Relaxed surfaces of YN3Zr2 (I4/mmm)

Miller indices refer to the conventional cell with roughly a = 3.3 Å, c = 42.1 Å. A slab's termination, or an adsorbate's site, needn't be the most stable one. Unless it was free, the lattice is the bulk crystal's, which may come from another functional.

A (001) slab (9 N, 3 Y and 6 Zr atoms), relaxed in r2SCAN with the first 10 atoms held:
18
Lattice="3.3129 0 0 0 3.3129 0 0 0 33.9134" pbc="T T F"
Zr 0 0 12.495
N 1.656 1.656 12.515
N 0 0 14.763
Zr 1.656 1.656 14.796
Zr 0 0 17.05
N 1.656 1.656 17.065
N 0 0 19.316
Zr 1.656 1.656 19.332
Zr 0 0 21.586
N 1.656 1.656 21.618
Y 0 0 7.679
N 1.656 1.656 7.723
Y 1.656 1.656 10.123
N 0 0 10.164
N 0 0 23.911
Zr 1.656 1.656 23.866
N 1.656 1.656 26.125
Y 0 0 26.224

A (110) slab (45 N, 15 Y and 30 Zr atoms), relaxed in r2SCAN:
90
Lattice="4.6851 0 0 -2.3426 21.0817 0 0 0 24.6702" pbc="T T F"
Y 0 0 7.478
N 2.343 0 7.483
Y 2.343 2.526 7.504
N 0 2.631 7.544
N 2.343 18.45 7.544
Y 0 18.555 7.504
N 2.343 4.91 7.722
N 0 7.13 7.719
N 2.343 9.417 7.707
N 0 11.665 7.707
N 2.343 13.951 7.719
N 0 16.171 7.722
Zr 0 4.889 7.84
Zr 2.343 16.193 7.84
Zr 2.343 7.161 7.894
Zr 0 9.412 7.894
Zr 2.343 11.67 7.894
Zr 0 13.921 7.894
N 0 0 9.815
Y 2.343 0 9.867
Y 0 2.417 9.928
N 2.343 2.509 9.871
N 0 18.573 9.871
Y 2.343 18.664 9.928
N 0 4.819 10.003
Zr 2.343 4.793 10.024
Zr 0 16.289 10.024
N 2.343 16.263 10.003
Zr 0 7.123 10.061
N 2.343 7.091 10.054
N 0 9.409 10.065
Zr 2.343 9.393 10.065
Zr 0 11.689 10.065
N 2.343 11.672 10.065
N 0 13.99 10.054
Zr 2.343 13.958 10.061
Y 0 0 12.335
N 2.343 0 12.335
Y 2.343 2.415 12.335
N 0 2.473 12.335
Zr 0 4.789 12.335
N 2.343 4.796 12.335
N 0 7.083 12.335
Zr 2.343 7.105 12.335
Zr 0 9.384 12.335
N 2.343 9.41 12.335
N 0 11.672 12.335
Zr 2.343 11.698 12.335
Zr 0 13.977 12.335
N 2.343 13.998 12.335
N 0 16.286 12.335
Zr 2.343 16.293 12.335
N 2.343 18.609 12.335
Y 0 18.666 12.335
Zr 2.343 4.793 14.646
Zr 0 7.123 14.609
N 2.343 7.091 14.617
N 0 9.409 14.605
Zr 2.343 9.393 14.605
Zr 0 11.689 14.605
N 2.343 11.672 14.605
N 0 13.99 14.617
Zr 2.343 13.958 14.609
Zr 0 16.289 14.646
Y 0 2.417 14.742
N 0 4.819 14.668
N 2.343 16.263 14.668
Y 2.343 18.664 14.742
Y 2.343 0 14.803
N 2.343 2.509 14.799
N 0 18.573 14.799
N 0 0 14.855
Zr 0 4.889 16.83
Zr 2.343 7.161 16.776
Zr 0 9.412 16.776
Zr 2.343 11.67 16.776
Zr 0 13.921 16.776
Zr 2.343 16.193 16.83
N 2.343 4.91 16.948
N 0 16.171 16.948
N 0 7.13 16.951
N 2.343 9.417 16.963
N 0 11.665 16.963
N 2.343 13.951 16.951
N 0 2.631 17.126
N 2.343 18.45 17.126
Y 0 0 17.192
N 2.343 0 17.187
Y 2.343 2.526 17.166
Y 0 18.555 17.166
